Relaxed point defects in CuSi2AlAs4 (I-4)

Each is one defect in a periodic cell, named by the atoms that it adds and removes. Nearby atoms may have rearranged, and its site needn't be the most stable one. Unless it was free, the lattice is the bulk crystal's, which may come from another functional.

One interstitial H atom (Al6As24Cu6HSi12, charge +1), loosely relaxed in r2SCAN:
49
Lattice="2.7784 -8.3352 -5.4562 2.7784 8.3352 -5.4562 8.3352 -2.7784 5.4562" pbc="T T T"
Al 5.563 -2.76 -8.177
Si 8.319 -0.004 -8.164
As 6.988 -4.186 -6.761
As 4.123 -1.358 -6.766
As 9.68 -1.351 -6.771
As 6.982 1.361 -6.769
As 4.113 4.192 -6.783
Cu 2.784 -8.324 -5.456
Si 5.555 -5.558 -5.464
Cu 2.787 -2.787 -5.453
Cu 8.343 -2.773 -5.454
Si 5.556 0.004 -5.465
Cu 8.332 2.773 -5.457
Si 5.524 5.564 -5.473
As 6.89 -1.446 -4.156
As 4.199 1.424 -4.158
As 9.77 1.432 -4.158
As 6.913 4.16 -4.184
As 6.884 -6.962 -4.098
As 4.211 -4.137 -4.149
As 9.754 -4.106 -4.12
As 12.468 -1.431 -4.146
As 4.2 6.996 -4.144
Al 8.401 -0.087 -2.802
Si 5.501 2.869 -2.812
Al 2.777 -5.559 -2.737
Al 8.348 -5.553 -2.706
Si 5.561 -2.8 -2.733
Si 11.131 -2.771 -2.716
Al 2.758 0.011 -2.749
Si 11.117 2.775 -2.727
Al 8.327 5.562 -2.723
As 7.109 1.636 -1.528
As 4.163 -1.456 -1.37
As 9.772 -6.979 -1.308
As 6.901 -4.136 -1.312
As 9.779 -1.437 -1.302
As 1.352 1.426 -1.32
As 9.783 4.152 -1.325
H 6.056 0.89 -0.658
Si 8.342 -8.338 -0.003
Si 8.347 -2.8 -0.003
Cu 11.111 0 -0.002
Si 8.401 2.85 0.077
Cu 5.3 -0.306 0.287
As 9.694 -4.224 1.306
As 7.042 -1.384 1.35
As 9.709 1.345 1.327
Si 8.347 0.018 2.749

One interstitial H atom (Al6As24Cu6HSi12, charge -1), loosely relaxed in r2SCAN:
49
Lattice="2.7784 -8.3352 -5.4562 2.7784 8.3352 -5.4562 8.3352 -2.7784 5.4562" pbc="T T T"
Al 5.553 -2.754 -8.18
As 6.985 -4.199 -6.788
As 4.105 -1.308 -6.787
As 9.701 -1.311 -6.821
As 6.985 1.377 -6.79
As 4.112 4.229 -6.804
Si 5.549 -5.57 -5.482
Cu 8.3 -2.688 -5.535
Si 5.543 0.031 -5.466
Si 5.54 5.558 -5.466
As 6.907 -6.989 -4.189
As 4.217 -4.115 -4.184
As 6.895 -1.401 -4.167
As 12.498 -1.388 -4.167
As 4.179 1.45 -4.168
As 9.759 1.457 -4.161
As 6.912 4.148 -4.158
As 4.185 6.999 -4.161
As 9.732 -3.908 -4.125
Al 8.481 -5.588 -2.873
Si 5.553 -8.31 -2.762
Al 2.789 -5.514 -2.753
Si 5.579 -2.799 -2.75
Al 2.772 -0.01 -2.757
Al 8.329 0.031 -2.768
Si 5.55 2.793 -2.762
Si 11.126 -2.67 -2.722
Si 11.054 2.833 -2.699
Al 8.379 5.52 -2.696
As 6.952 -4.166 -1.388
As 4.188 -1.467 -1.364
As 6.837 1.389 -1.394
As 9.796 -6.987 -1.328
As 9.742 -1.368 -1.31
As 1.334 1.368 -1.309
As 9.618 3.993 -1.238
Cu 5.507 -0.048 -0.064
Cu 11.027 5.488 -0.055
Si 8.339 -8.298 -0.007
Cu 5.563 -5.52 -0.033
Cu 11.108 -5.536 -0.013
Si 8.318 -2.774 -0.024
Cu 11.117 0.038 -0.017
Si 8.001 2.57 0.321
As 9.664 -4.203 1.299
As 6.96 -1.354 1.293
H 6.983 1.814 1.286
As 9.717 1.333 1.357
Si 8.359 -0.035 2.73
